Relaxed surfaces of Ti3SiO (Cmcm)

Miller indices refer to the conventional cell with roughly a = 3.2 Å, b = 10.3 Å, c = 8.0 Å. A slab's termination, or an adsorbate's site, needn't be the most stable one. Unless it was free, the lattice is the bulk crystal's, which may come from another functional.

A (132) slab (12 O, 12 Si and 36 Ti atoms), relaxed in r2SCAN:
60
Lattice="7.0132 0 0 -2.7685 9.2045 0 0 0 26.1454" pbc="T T F"
Si 3.129 1.569 7.404
Ti 0.639 1.47 7.588
Ti 3.984 7.819 7.806
O 0.046 3.384 7.96
O 2.049 8.007 8.142
Ti 5.037 2.996 8.182
Ti 2.097 3.823 8.167
Si 4.194 5.357 8.427
Ti 0.034 8.347 8.469
Ti -0.337 5.168 8.893
Ti 5.231 0.388 9.264
Si 0.77 0.181 9.594
Ti 2.115 6.551 9.587
Ti 2.753 1.761 10.003
O 0 6.843 10.018
O 4.868 2.253 10.108
Ti -0.026 2.628 10.137
Ti -2.098 7.02 10.373
Si 1.925 4.218 10.614
Ti 4.456 4.165 10.718
Ti 0.389 8.374 11.343
Si 2.931 8.296 11.479
Ti -0.034 5.437 11.719
O 2.778 1.071 12.048
Ti 0.649 0.62 12.084
Ti 4.882 1.533 12.114
O 4.874 5.664 12.083
Ti 2.77 5.925 12.447
Si -0.134 3.041 12.642
Ti 2.393 2.955 12.778
Ti -1.747 7.213 13.368
Si 0.78 7.126 13.504
Ti 4.889 4.243 13.699
Ti 2.778 8.634 14.031
Ti 2.765 0.343 14.061
O 2.785 4.503 14.062
O -2.132 9.096 14.097
Ti 0.68 4.731 14.426
Si 4.729 1.872 14.666
Ti 0.257 1.794 14.803
Ti 3.203 6.003 15.427
Si -1.279 5.95 15.531
Ti 2.744 3.147 15.772
Ti 0.672 7.539 16.008
O 2.791 7.915 16.037
O 0.646 3.324 16.127
Ti -2.107 8.406 16.142
Si 2.644 0.782 16.551
Ti 5.544 3.617 16.558
Ti 5.196 0.575 16.881
Ti 0.983 5 17.253
Ti 0.613 1.82 17.676
Si 3.466 4.81 17.718
O 5.61 2.16 18.004
Ti -1.451 6.344 17.978
Ti 2.622 7.172 17.963
O 0.6 6.783 18.185
Ti 3.675 2.349 18.339
Ti 0.007 8.697 18.558
Si -2.483 8.598 18.741

A (023) slab (20 O, 20 Si and 60 Ti atoms), relaxed in r2SCAN:
100
Lattice="6.3001 0 0 1.575 17.4576 0 0 0 26.4857" pbc="T T F"
O 1.575 15.82 7.54
Si 3.384 12.613 7.989
Si 6.066 12.615 7.986
Ti 1.567 4.001 8.136
Ti 4.73 4.227 8.28
Ti 3.051 16.728 8.327
Ti 6.399 16.731 8.321
O 3.167 9.245 8.426
O 6.283 9.242 8.422
Ti 4.723 7.814 8.488
Ti 1.577 7.976 8.509
Ti 3.143 1.757 8.745
Ti 1.574 10.821 8.741
Ti 6.31 1.745 8.798
Ti 4.726 10.596 8.837
Ti 1.576 14.236 8.772
Si 3.055 5.929 9.001
Si 6.395 5.932 9.011
Ti 4.725 14.537 9.032
O 1.57 2.787 9.723
O 4.73 2.8 9.682
Si 4.73 17.071 10.264
Si 1.568 17.145 10.366
Ti 6.308 8.847 10.538
Ti 3.141 8.856 10.546
Ti 3.142 3.899 10.645
Ti 3.158 12.419 10.621
Ti 6.292 12.423 10.618
Ti 6.311 3.912 10.678
O 1.576 13.868 10.858
O 4.724 13.871 10.929
Ti 4.721 6.361 10.975
Ti 1.579 6.372 11.057
Ti 1.594 1.412 11.224
Ti 4.707 1.438 11.226
Ti 3.119 15.31 11.229
Ti 6.329 15.306 11.233
Si 1.571 10.612 11.441
Si 4.729 10.591 11.453
O 3.162 7.434 12.026
O 6.288 7.433 12.025
Si 4.71 4.273 12.648
Si 1.591 4.279 12.66
Ti 1.574 13.389 12.897
Ti 4.726 13.438 12.929
Ti 1.574 17.025 12.955
Ti 4.725 17.007 12.952
Ti 1.571 8.511 13.063
Ti 4.729 8.504 13.053
O 1.575 1.004 13.243
O 4.725 1.004 13.243
Ti 3.154 10.954 13.422
Ti 6.296 10.961 13.432
Ti 3.151 2.44 13.53
Ti 6.3 2.459 13.534
Ti 6.299 6.027 13.557
Ti 3.151 6.076 13.588
Si 3.134 15.186 13.825
Si 6.315 15.192 13.838
O 1.563 12.031 14.459
O 4.737 12.033 14.461
Si 3.154 8.853 15.045
Si 6.296 8.874 15.033
Ti 1.556 0.596 15.262
Ti 4.743 0.57 15.26
Ti 1.606 4.155 15.257
Ti 4.696 4.159 15.252
Ti 3.146 13.094 15.428
Ti 6.304 13.104 15.51
O 3.149 5.598 15.628
O 6.301 5.594 15.557
Ti 1.584 15.566 15.841
Ti 4.715 15.553 15.808
Ti 1.567 7.047 15.865
Ti 4.733 7.042 15.868
Ti 1.584 10.609 15.94
Ti 4.717 10.618 15.948
Si 3.157 2.32 16.119
Si 6.295 2.395 16.222
O 3.155 16.678 16.762
O 6.295 16.666 16.804
Ti 6.3 4.928 17.453
Si 1.67 13.537 17.485
Si 4.631 13.533 17.474
Ti 6.299 8.869 17.649
Ti 3.141 0.262 17.688
Ti 6.307 0.251 17.741
Ti 3.149 5.229 17.714
Ti 3.151 8.645 17.745
Ti 3.148 11.489 17.977
Ti 6.302 11.651 17.998
O 1.558 10.221 18.06
O 4.742 10.223 18.063
Ti 1.674 2.737 18.158
Ti 4.626 2.734 18.164
Ti 6.295 15.238 18.206
Ti 3.158 15.465 18.35
Si 1.341 6.852 18.497
Si 4.96 6.851 18.499
O 3.15 3.645 18.946

A (023) slab (10 O, 10 Si and 30 Ti atoms), relaxed in r2SCAN with the first 16 atoms held:
50
Lattice="3.1501 0 0 1.575 17.4576 0 0 0 25.8551" pbc="T T F"
O 1.575 13.846 10.886
Ti 1.575 6.334 11.05
Ti 1.575 1.445 11.239
Ti 3.15 15.307 11.175
Si 1.575 10.555 11.434
O 3.15 7.425 12.064
Si 1.575 4.295 12.695
Ti 1.575 13.405 12.89
Ti 1.575 17.001 12.954
Ti 1.575 8.516 13.078
O 1.575 1.004 13.243
Ti 3.15 10.95 13.407
Ti 3.15 2.465 13.532
Ti 3.15 6.06 13.596
Si 3.15 15.17 13.791
O 1.575 12.04 14.421
O 1.575 15.81 7.58
Si 3.15 12.523 7.992
Ti 1.575 4.155 8.241
Ti 3.15 16.621 8.296
O 3.15 9.202 8.417
Ti 1.575 7.859 8.486
Ti 3.15 1.798 8.788
Ti 1.575 10.661 8.798
Ti 1.575 14.281 8.867
Si 3.15 5.938 9.061
O 1.575 2.798 9.726
Si 1.575 17.151 10.329
Ti 3.15 8.8 10.537
Ti 3.15 12.376 10.634
Ti 3.15 3.909 10.689
Si 3.15 8.862 15.054
Ti 1.575 0.622 15.266
Ti 1.575 4.162 15.257
Ti 3.15 13.109 15.452
O 3.15 5.59 15.608
Ti 1.575 15.573 15.787
Ti 1.575 7.035 15.88
Ti 1.575 10.623 15.931
Si 3.15 2.398 16.209
O 3.15 16.686 16.757
Si 1.575 13.545 17.455
Ti 3.15 5.036 17.562
Ti 3.15 0.281 17.705
Ti 3.15 8.744 17.714
O 1.575 10.223 18.049
Ti 3.15 11.577 17.972
Ti 1.575 2.695 18.175
Ti 3.15 15.364 18.244
Si 1.575 6.821 18.508

A (133) slab (12 O, 12 Si and 36 Ti atoms), relaxed in r2SCAN with the first 25 atoms held:
60
Lattice="7.0132 0 0 -0.6461 10.5742 0 0 0 25.5367" pbc="T T F"
Ti 2.506 8.759 10.846
O 0 5.962 11.02
Si 5.031 8.646 10.974
Si 1.982 3.278 11.066
Ti 4.507 3.165 11.195
Ti 4.893 6.137 11.438
Ti 0.003 10.044 11.775
O 2.122 10.481 11.894
Ti 4.888 0.343 12.014
Ti -0.003 4.251 12.35
Ti 0.383 7.222 12.594
Si 2.909 7.109 12.722
Si 6.873 1.741 12.814
O 4.891 4.425 12.768
Ti 2.385 1.628 12.943
Ti 2.771 4.599 13.186
Ti 4.893 8.507 13.523
O 0 8.944 13.642
Ti 2.12 9.38 13.762
Ti 4.888 2.713 14.098
Ti 5.274 5.685 14.342
O 2.768 2.888 14.516
Si 0.787 5.572 14.47
Si 4.75 0.204 14.562
Ti 0.263 0.091 14.691
Si 3.177 1.188 7.413
Ti 0.666 1.221 7.586
Ti 2.124 9.297 8.157
O 0.071 2.971 8.32
Ti 5.034 2.527 8.453
Ti 2.149 3.324 8.574
Ti 4.117 7.34 8.969
Ti 4.536 10.248 9.021
Si 4.214 4.795 9.186
O 2.097 7.53 9.203
Si 0.087 10.096 9.293
Ti 6.71 4.557 9.544
Ti 0.051 7.601 9.764
Ti 2.753 0.978 10.027
O 4.886 1.403 10.169
Ti -0.013 1.817 10.27
Ti 2.126 5.8 10.463
Ti 0.63 3.05 15.079
Ti 2.774 7.027 15.267
O 4.887 7.448 15.379
Ti -0.009 7.874 15.538
Ti 2.686 1.234 15.739
Ti 3.075 4.288 15.986
Si 2.021 9.312 16.227
O 0.699 1.323 16.321
Si 5.564 4.036 16.377
Ti 5.682 1.455 16.607
Ti 4.561 9.192 16.571
Ti 0.632 5.493 16.957
Ti 4.757 6.322 17.083
O 2.705 5.875 17.209
Ti -0.012 10.098 17.427
Ti 2.117 7.627 17.947
O 5.176 10.567 17.851
Si -0.358 7.566 18.151

A (113) slab (12 O, 12 Si and 36 Ti atoms), relaxed in r2SCAN with the first 22 atoms held:
60
Lattice="5.4165 0 0 -2.6685 12.0334 0 0 0 26.2349" pbc="T T F"
O 3.585 0.71 10.93
Ti -0.496 9.282 11.328
Ti 0.913 6.682 11.51
Si 1.018 2.606 11.907
O -0.916 5.594 11.924
Si 2.566 8.583 11.942
Ti 1.829 11.03 11.893
Ti 1.756 0.159 11.955
Ti 2.672 4.507 12.338
Ti 4.081 1.907 12.521
O 0 10.479 12.919
Ti -1.412 7.018 13.316
Ti -0.003 4.418 13.499
Si 0.102 0.341 13.896
O 3.585 3.33 13.913
Si 1.65 6.318 13.93
Ti 0.913 8.765 13.882
Ti -1.829 9.928 13.944
Ti 1.756 2.242 14.327
Ti 0.496 11.675 14.51
O -0.916 8.214 14.907
Ti 3.088 4.753 15.305
Ti 4.05 1.721 7.477
Si 1.48 1.143 7.699
Ti 2.54 11.112 7.696
Si 3.006 7.2 7.805
Ti 0.832 3.558 8.049
Ti 3.618 4.667 8.075
O 0.908 10.085 8.088
Ti 0.553 6.399 8.529
Ti -0.786 9.096 8.489
O 4.486 2.968 8.995
Ti 0.324 11.649 9.239
Ti 1.852 8.896 9.473
Ti -0.014 1.229 9.922
Ti 2.644 2.415 9.932
Si 1.941 4.883 9.931
O 0.021 7.839 9.924
Si -1.93 10.831 9.968
Ti 3.614 6.753 10.346
Ti -0.413 4.17 10.542
Ti 4.463 2.169 15.523
O 2.642 1.085 15.914
Si 0.75 4.034 15.912
Ti 0.015 6.495 15.917
Ti 2.687 7.679 15.918
Si 1.928 10.118 15.869
Ti -1.833 12.023 16.326
Ti -0.308 9.281 16.611
O 3.61 5.946 16.878
Ti 0.789 11.869 17.334
Ti 2.085 2.518 17.374
Ti 4.421 4.125 17.733
O -0.884 10.867 17.736
Ti 1.835 5.315 17.845
Si -0.261 1.602 18.034
Ti 2.884 9.887 18.145
Si 1.268 7.781 18.198
Ti -1.407 7.331 18.296
O 2.746 3.859 18.666

A (134) slab (14 O, 14 Si and 42 Ti atoms), relaxed in r2SCAN:
70
Lattice="7.0132 0 0 1.4763 12.237 0 0 0 26.3299" pbc="T T F"
Si 3.174 0.81 7.446
Ti 0.64 0.9 7.603
Ti 4.187 10.472 7.889
O 7.07 2.544 8.547
Ti 5.018 2.103 8.605
O 4.067 8.606 8.632
Ti 2.137 2.862 8.845
Ti 6.576 11.562 8.811
Si 2.145 11.259 9.083
Ti 2.177 8.771 9.286
Si 4.228 4.285 9.597
Ti 4.203 6.897 9.724
Ti 2.692 0.364 9.996
Ti 6.727 3.966 9.974
O 2.138 6.924 10.069
O 4.835 0.78 10.194
Ti 6.957 1.162 10.369
Ti 4.631 9.678 10.392
Si 7.148 9.606 10.471
Ti 7.15 7 10.67
Ti 2.181 5.072 11.036
Si 1.921 2.513 11.304
Ti 4.452 2.398 11.4
O 7.046 5.118 11.624
Ti 2.106 10.86 11.567
O 4.219 11.26 11.659
Ti 6.324 11.683 11.846
Ti 2.545 7.955 11.882
Ti 4.953 5.235 12.004
Si 5.087 7.784 11.973
Ti 6.988 3.3 12.773
Si 6.815 0.743 12.879
Ti 2.334 0.608 12.969
Ti 7.011 9.102 13.011
O 4.891 3.381 13.165
O 2.122 9.5 13.165
Ti 4.247 9.897 13.319
Ti 7.448 6.154 13.361
Si 2.967 6.019 13.451
Ti 2.793 3.462 13.557
Ti 4.829 1.527 14.326
Ti 1.7 11.044 14.448
Si 6.171 11.215 14.357
Ti 4.934 7.316 14.484
O 2.736 1.644 14.706
O 7.039 7.739 14.671
Ti 2.139 8.139 14.763
Ti 5.33 4.364 14.93
Si 0.848 4.249 15.026
Ti 0.587 1.69 15.294
Ti 4.108 11.999 15.66
Ti 6.627 9.321 15.938
Si 4.11 9.394 15.859
Ti 2.825 5.6 15.961
O 4.946 5.982 16.135
Ti 7.09 6.398 16.334
O 2.106 12.075 16.261
Ti 3.054 2.796 16.356
Ti 7.055 12.102 16.606
Si 5.553 2.477 16.733
Ti 2.068 10.228 17.044
Si 2.099 7.74 17.247
Ti 0.631 3.9 17.485
Ti 4.682 7.437 17.518
Ti 4.763 4.659 17.725
O 7.191 10.394 17.698
O 2.711 4.218 17.783
Ti 7.071 8.527 18.441
Ti 2.128 5.862 18.727
Si 6.608 5.952 18.884

A (001) slab (4 O, 4 Si and 12 Ti atoms), relaxed in r2SCAN with the first 7 atoms held:
20
Lattice="3.1501 0 0 1.575 5.1825 0 0 0 29.0024" pbc="T T F"
O 0 0 11.727
Ti 3.15 3.75 12.134
Ti 3.15 0.519 13.712
Si 1.575 2.5 13.712
Ti 3.15 3.75 15.29
O 0 0 15.697
Ti 1.575 1.433 16.104
Ti 3.15 3.858 7.521
O 3.15 0.042 7.627
Ti 1.575 1.438 8.129
Si 3.15 2.654 9.75
Ti 1.575 4.68 9.714
Ti 1.575 1.42 11.338
Si 3.15 2.678 17.693
Ti 1.575 4.656 17.682
Ti 1.575 1.412 19.256
O 1.575 5.172 19.649
Ti 3.15 3.728 20.104
Ti 3.15 0.561 21.555
Si 1.575 2.546 21.75

A (011) slab (8 O, 8 Si and 24 Ti atoms), relaxed in r2SCAN with the first 15 atoms held:
40
Lattice="3.1501 0 0 0 13.0568 0 0 0 27.3726" pbc="T T F"
Ti 1.575 2.015 11.911
Si 0 0.063 12.404
O 0 3.399 12.459
Si 0 6.736 12.514
O 1.575 9.928 12.459
Ti 1.575 4.784 13.007
Ti 1.575 8.309 13.719
Ti 0 10.817 13.653
Ti 1.575 0.095 14.416
Ti 0 2.604 14.35
Ti 0 6.129 15.062
O 0 0.985 15.611
Si 1.575 4.177 15.555
O 1.575 7.513 15.611
Si 1.575 10.85 15.666
Ti 0 2.872 7.402
Ti 0 7.44 8.139
Ti 1.575 4.939 8.208
Ti 0 11.032 9.002
O 1.575 12.338 9.199
O 0 5.864 9.324
Si 1.575 9.036 9.258
Si 1.575 2.637 9.352
Ti 0 0.658 9.827
Ti 1.575 6.744 10.493
Ti 0 4.23 10.576
Ti 1.575 11.559 11.207
Ti 0 9.055 11.281
Ti 0 8.9 16.131
Ti 1.575 1.86 16.779
Ti 0 12.408 16.857
Ti 1.575 6.702 17.532
Ti 0 4.194 17.578
Ti 1.575 10.275 18.241
O 1.575 5.077 18.675
Si 0 8.298 18.696
Si 0 1.895 18.812
O 0 11.638 18.875
Ti 1.575 12.974 19.034
Ti 1.575 3.565 19.769

A (041) slab (20 O, 20 Si and 60 Ti atoms), relaxed in r2SCAN:
100
Lattice="6.3001 0 0 1.575 16.7048 0 0 0 27.0169" pbc="T T F"
O 1.575 16.611 7.558
Ti 1.574 3.972 7.701
Ti 4.726 3.973 7.701
Si 1.519 6.541 7.829
Si 4.781 6.542 7.828
Ti 1.475 0.751 8.515
Ti 4.825 0.75 8.514
O 1.575 12.987 8.605
O 4.726 12.985 8.622
Ti 1.575 14.975 8.567
Ti 3.15 8.356 8.755
Ti 6.3 8.39 8.775
Ti 4.725 14.944 8.754
Ti 1.577 11.077 8.882
Ti 4.724 11.074 8.888
Si 3.15 2.677 9.199
Si 6.3 2.727 9.255
Ti 3.15 5.33 9.542
Ti 6.3 5.311 9.581
O 1.585 9.253 9.817
O 4.715 9.254 9.818
Ti 3.146 13.038 10.073
Ti 6.304 13.038 10.073
Si 3.103 15.638 10.447
Si 6.347 15.638 10.446
Ti 1.574 7.465 10.942
Ti 4.727 7.468 10.943
Ti 3.15 0.789 11.019
Ti 6.3 0.856 11.045
O 1.581 5.422 11.032
O 4.72 5.423 11.033
Ti 1.581 3.36 11.116
Ti 4.719 3.36 11.116
Ti 3.15 9.986 11.078
Ti 6.301 9.987 11.076
Si 1.575 11.891 11.744
Si 4.725 11.893 11.744
Ti 4.725 14.5 12.048
Ti 1.575 14.468 12.076
O 1.591 1.646 12.243
O 4.709 1.646 12.243
Ti 3.15 5.452 12.503
Ti 6.3 5.452 12.508
Si 3.15 8.043 12.848
Si 6.301 8.045 12.848
Ti 3.147 16.606 13.351
Ti 6.304 16.606 13.351
Ti 3.15 2.431 13.485
Ti 6.3 2.431 13.486
Ti 1.575 9.941 13.531
Ti 4.725 9.941 13.532
O 3.168 14.538 13.508
O 6.283 14.538 13.508
Ti 3.147 12.471 13.666
Ti 6.304 12.471 13.666
Si 1.574 4.327 14.169
Si 4.726 4.329 14.169
Ti 1.575 6.919 14.509
Ti 4.725 6.92 14.514
O 3.166 10.726 14.774
O 6.284 10.726 14.774
Ti 1.575 14.609 14.94
Ti 4.725 14.577 14.969
Si 3.15 0.479 15.273
Si 6.3 0.481 15.273
Ti 1.574 2.385 15.941
Ti 4.725 2.386 15.939
Ti 3.156 9.012 15.901
Ti 6.294 9.012 15.9
O 3.156 6.949 15.984
O 6.295 6.95 15.984
Ti 1.575 11.516 15.972
Ti 4.725 11.583 15.998
Ti 3.148 4.904 16.074
Ti 6.302 4.907 16.075
Si 3.103 13.438 16.571
Si 6.347 13.439 16.57
Ti 3.146 16.039 16.944
Ti 6.304 16.039 16.944
O 3.16 3.118 17.199
O 6.29 3.119 17.199
Ti 1.576 7.061 17.436
Ti 4.725 7.042 17.474
Si 1.575 9.645 17.762
Si 4.725 9.695 17.818
Ti 3.152 1.298 18.129
Ti 6.298 1.295 18.135
Ti 1.575 3.982 18.242
Ti 4.725 4.016 18.262
Ti 4.725 14.133 18.263
O 1.576 16.089 18.411
O 4.724 16.091 18.395
Ti 3.05 11.622 18.502
Ti 6.4 11.621 18.502
Ti 1.575 14.101 18.45
Si 3.094 5.83 19.188
Si 6.356 5.831 19.188
Ti 3.149 8.399 19.316
Ti 6.301 8.4 19.316
O 1.575 12.466 19.459

A (114) slab (14 O, 14 Si and 42 Ti atoms), relaxed in r2SCAN:
70
Lattice="5.4165 0 0 -1.7525 14.4357 0 0 0 26.0832" pbc="T T F"
Si 3.114 1.745 7.517
Ti 2.053 13.664 7.641
Ti 2.545 5.69 7.938
Ti 0.558 1.005 8.143
Ti 1.398 8.23 8.136
O 2.614 11.838 8.121
O 0.913 4.632 8.197
Si 4.155 7.794 8.195
Ti 4.654 3.595 8.463
Ti 3.552 10.203 8.83
Ti 0.969 11.237 9.153
Si 0.19 13.687 9.259
Ti 1.873 3.252 9.387
Ti 0.312 6.05 9.534
O 0.036 2.163 9.729
O 1.804 9.376 9.742
Ti 3.322 12.861 9.84
Ti 3.633 1.02 10.004
Si 3.482 5.107 10.159
Ti 2.732 7.539 10.45
Ti -0.027 8.693 10.604
Si -0.748 11.109 10.986
Ti 0.938 0.803 11.115
Ti 4.95 3.393 11.297
O 0.902 6.873 11.378
O 2.757 14.092 11.369
Ti 2.316 10.345 11.471
Ti 0.925 12.947 11.626
Si 2.573 2.633 11.81
Ti 1.821 5.071 12.115
Ti 4.496 6.182 12.295
Si 3.774 8.619 12.614
Ti 3.656 12.724 12.757
Ti 4.024 0.882 12.965
O 0 4.367 13.042
O 1.832 11.585 13.042
Ti 1.393 7.853 13.119
Ti 0.008 10.447 13.326
Si 1.642 0.116 13.469
Ti 0.92 2.553 13.788
Ti 3.596 3.664 13.969
Si 2.843 6.102 14.273
Ti 2.739 10.223 14.457
Ti 1.348 12.826 14.612
O 4.514 1.862 14.706
O 0.906 9.079 14.714
Ti 0.466 5.342 14.786
Ti -0.938 7.932 14.968
Si -1.005 12.062 15.097
Ti 0.027 0.042 15.479
Ti 2.685 1.196 15.633
Si 1.934 3.628 15.924
Ti 1.784 7.715 16.079
Ti 0.342 10.31 16.243
O 1.86 13.795 16.341
O -0.036 6.572 16.355
Ti -0.312 2.685 16.549
Ti 3.543 5.483 16.696
Si 3.474 9.484 16.824
Ti 2.695 11.934 16.93
Ti 0.112 12.968 17.254
Ti 0.762 5.14 17.62
Ti 4.018 0.505 17.947
Si 1.262 0.941 17.889
O 4.504 4.103 17.886
Ti -0.558 7.73 17.941
O 1.05 11.333 17.962
Ti 2.871 3.045 18.145
Ti 1.611 9.506 18.442
Si 2.302 6.99 18.566
